Relaxed structures from a DFT study of the etch step SF6(g) → F (on 3 Mo) + SF5 (near the surface, with no covalent bond to it), where the SF5 is held as an anion (SF6 breaking its S-F bond) on monolayer MoS2, with one top S in 16 missing

They can include metastable forms, forms that only their symmetry keeps from distorting, and reference structures, such as a clean host or a free molecule. Many lattices were held, and may come from another functional. Learned potentials proposed many of the starting structures, and made any amorphous part.

A slab (6 F, 16 Mo and 32 S atoms), relaxed in r2SCAN+rVV10 with the first atom held:
54
Lattice="12.6927 0 0 -6.3464 10.9922 0 0 0 20" pbc="T T F"
S 1.587 0.916 6.052
S 6.33 9.177 5.999
S 4.747 0.935 6.104
S 7.912 0.935 6.103
S 11.074 0.917 6.051
S -0.016 3.68 6.079
S 3.167 3.675 6.094
S 6.33 3.677 6.104
S 9.493 3.677 6.093
S -1.605 6.43 6.079
S 1.573 6.431 6.079
S 4.766 6.423 6.053
S 7.894 6.424 6.053
S -3.197 9.199 6.053
S -0.018 9.188 6.093
S 3.163 9.199 6.052
Mo -0.016 1.817 7.608
Mo 3.152 1.838 7.647
Mo 9.509 1.838 7.645
Mo -1.607 4.594 7.635
Mo 1.576 4.595 7.636
Mo 4.751 4.607 7.647
Mo 7.91 4.607 7.647
Mo -3.216 7.361 7.609
Mo -0.016 7.35 7.636
Mo 3.185 7.361 7.609
Mo 6.33 7.402 7.568
Mo -4.825 10.065 7.568
Mo -1.615 10.094 7.647
Mo 1.582 10.094 7.645
Mo 4.792 10.066 7.566
Mo 6.33 1.849 7.663
S 1.523 0.859 9.164
S 4.732 0.927 9.211
S 7.929 0.926 9.209
S 11.136 0.86 9.162
S -0.016 3.658 9.175
S 3.153 3.683 9.2
S 6.331 3.694 9.211
S 9.508 3.683 9.199
S -1.622 6.44 9.175
S 1.591 6.44 9.175
S 4.784 6.506 9.164
S 7.877 6.506 9.163
S -3.276 9.173 9.163
S -0.016 9.173 9.199
S 3.244 9.175 9.162
F 6.37 9.164 10.888
F 5.887 10.682 12.444
F 6.845 7.684 12.483
F 4.867 8.703 12.465
S 6.366 9.183 12.469
F -4.827 9.662 12.462
F 6.362 9.202 14.04

A slab (6 F, 16 Mo and 32 S atoms), relaxed in r2SCAN+rVV10 with the first atom held:
54
Lattice="12.6927 0 0 -6.3464 10.9922 0 0 0 20" pbc="T T F"
S 1.587 0.916 6.052
S 6.327 9.171 6.024
S 4.742 0.93 6.077
S 7.907 0.932 6.078
S 11.067 0.913 6.052
S -0.018 3.671 6.071
S 3.161 3.68 6.079
S 6.32 3.672 6.082
S 9.498 3.671 6.073
S -1.613 6.426 6.072
S 1.571 6.427 6.073
S 4.763 6.416 6.062
S 7.892 6.416 6.054
S -3.197 9.194 6.054
S -0.025 9.176 6.074
S 3.152 9.193 6.052
Mo -0.02 1.815 7.608
Mo 3.152 1.842 7.627
Mo 6.324 1.843 7.638
Mo 9.503 1.836 7.629
Mo -1.61 4.588 7.625
Mo 1.571 4.59 7.628
Mo 4.744 4.601 7.64
Mo 7.91 4.594 7.627
Mo -0.021 7.345 7.626
Mo -3.219 7.354 7.612
Mo 3.176 7.356 7.612
Mo 6.33 7.35 7.593
Mo -4.785 10.085 7.588
Mo -1.616 10.089 7.63
Mo 1.569 10.088 7.627
Mo 4.744 10.083 7.585
F 6.318 9.174 8.778
S 1.554 0.894 9.165
S 4.732 0.925 9.194
S 7.916 0.924 9.191
S 11.102 0.885 9.168
S -0.02 3.654 9.174
S 3.151 3.676 9.19
S 6.329 3.678 9.194
S 9.501 3.674 9.184
S -1.623 6.432 9.173
S 1.581 6.434 9.173
S 7.891 6.444 9.169
S 4.769 6.467 9.179
S -3.233 9.18 9.169
S -0.023 9.172 9.185
S 3.186 9.183 9.165
F 7.357 8.397 11.121
F 5.144 9.555 11.263
S 6.816 10.064 11.511
F -4.275 10.474 11.933
F -0.067 0.58 12.049
F 6.642 9.535 12.977

A slab (6 F, 16 Mo and 32 S atoms), relaxed in r2SCAN+rVV10 with the first atom held:
54
Lattice="12.6927 0 0 -6.3464 10.9922 0 0 0 20" pbc="T T F"
S 1.587 0.916 6.052
S 11.074 0.917 6.047
S 7.893 6.427 6.05
S 6.33 9.178 6.001
S 4.744 0.936 6.102
S 7.909 0.936 6.098
S -0.014 3.682 6.075
S 3.167 3.677 6.092
S 6.326 3.677 6.099
S 9.493 3.679 6.084
S -1.604 6.434 6.075
S 1.574 6.434 6.079
S 4.767 6.427 6.054
S -3.199 9.202 6.053
S -0.018 9.19 6.092
S 3.164 9.2 6.052
Mo -0.017 1.821 7.604
Mo 3.151 1.84 7.646
Mo 9.507 1.841 7.637
Mo -1.608 4.597 7.629
Mo 1.575 4.597 7.634
Mo 4.75 4.609 7.645
Mo 7.91 4.606 7.639
Mo -3.216 7.362 7.606
Mo -0.016 7.353 7.634
Mo 3.185 7.364 7.61
Mo 6.331 7.402 7.57
Mo -4.827 10.066 7.571
Mo -1.617 10.096 7.646
Mo 1.582 10.096 7.644
Mo 4.791 10.068 7.567
Mo 6.328 1.85 7.659
S 1.522 0.864 9.162
S 4.732 0.929 9.21
S 7.928 0.93 9.205
S 11.131 0.869 9.154
S -0.018 3.661 9.171
S 3.153 3.686 9.198
S 6.331 3.695 9.207
S 9.507 3.684 9.192
S -1.622 6.44 9.171
S 1.59 6.442 9.174
S 4.785 6.508 9.165
S 7.881 6.498 9.155
S -3.278 9.173 9.164
S -0.016 9.175 9.198
S 3.244 9.178 9.164
F 6.048 10.163 11.512
F 7.102 8.207 11.66
F 4.961 8.365 12.246
S 6.285 9.11 12.661
F -5.083 9.855 13.068
F 5.468 10.012 13.656
F 6.522 8.056 13.804
